Relaxed crystal structures

La4GeS3 (I4/mmm), relaxed in r2SCAN+rVV10:
{"group": "I4/mmm", "cell": {"a": 5.969, "c": 11.965}, "sites": [["La", "4c", 0, 0.5, 0], ["La", "4e", 0, 0, 0.2512], ["Ge", "2a", 0, 0, 0], ["S", "2b", 0, 0, 0.5], ["S", "4d", 0, 0.5, 0.25]]}

PbSc4S3 (I4/mmm), relaxed in r2SCAN+rVV10:
{"group": "I4/mmm", "cell": {"a": 5.432, "c": 10.76}, "sites": [["Sc", "4c", 0, 0.5, 0], ["Sc", "4e", 0, 0, 0.2626], ["Pb", "2a", 0, 0, 0], ["S", "2b", 0, 0, 0.5], ["S", "4d", 0, 0.5, 0.25]]}

PbLu4Se3 (Pm-3m), relaxed in r2SCAN+rVV10:
{"group": "Pm-3m", "cell": {"a": 5.751}, "sites": [["Lu", "3d", 0.5, 0, 0], ["Lu", "1b", 0.5, 0.5, 0.5], ["Pb", "1a", 0, 0, 0], ["Se", "3c", 0, 0.5, 0.5]]}

PbLu4Se3 (I4/mmm), relaxed in r2SCAN+rVV10:
{"group": "I4/mmm", "cell": {"a": 5.749, "c": 11.479}, "sites": [["Lu", "4c", 0, 0.5, 0], ["Lu", "4e", 0, 0, 0.2554], ["Pb", "2a", 0, 0, 0], ["Se", "2b", 0, 0, 0.5], ["Se", "4d", 0, 0.5, 0.25]]}

Sc4SnSe3 (I4/mmm), relaxed in r2SCAN+rVV10:
{"group": "I4/mmm", "cell": {"a": 5.563, "c": 11.114}, "sites": [["Sc", "4c", 0, 0.5, 0], ["Sc", "4e", 0, 0, 0.2532], ["Sn", "2a", 0, 0, 0], ["Se", "2b", 0, 0, 0.5], ["Se", "4d", 0, 0.5, 0.25]]}

Sc4SnSe3 (I4/mmm), relaxed in PBEsol:
{"group": "I4/mmm", "cell": {"a": 5.515, "c": 11.009}, "sites": [["Sc", "4c", 0, 0.5, 0], ["Sc", "4e", 0, 0, 0.2551], ["Sn", "2a", 0, 0, 0], ["Se", "2b", 0, 0, 0.5], ["Se", "4d", 0, 0.5, 0.25]]}

Sc4SnSe3 (P4/nmm), relaxed in r2SCAN+rVV10:
{"group": "P4/nmm", "origin": 2, "cell": {"a": 3.935, "c": 22.176}, "sites": [["Sn", "2c", 0.25, 0.25, 0.0623], ["Sc", "2c", 0.25, 0.25, 0.19], ["Se", "2c", 0.25, 0.25, 0.3155], ["Sc", "2c", 0.25, 0.25, 0.439], ["Se", "2c", 0.25, 0.25, 0.5606], ["Sc", "2c", 0.25, 0.25, 0.6814], ["Se", "2c", 0.25, 0.25, 0.8035], ["Sc", "2c", 0.25, 0.25, 0.9284]]}

PbGd4Se3 (I4/mmm), relaxed in r2SCAN+rVV10:
{"group": "I4/mmm", "cell": {"a": 5.947, "c": 11.881}, "sites": [["Gd", "4c", 0, 0.5, 0], ["Gd", "4e", 0, 0, 0.2554], ["Pb", "2a", 0, 0, 0], ["Se", "2b", 0, 0, 0.5], ["Se", "4d", 0, 0.5, 0.25]]}

PbGd4Se3 (R-3m), relaxed in r2SCAN+rVV10:
{"group": "R-3m", "cell": {"a": 4.199, "c": 41.11}, "sites": [["Pb", "3a", 0, 0, 0], ["Gd", "6c", 0, 0, 0.1283], ["Gd", "6c", 0, 0, 0.379], ["Se", "6c", 0, 0, 0.2462], ["Se", "3b", 0, 0, 0.5]]}
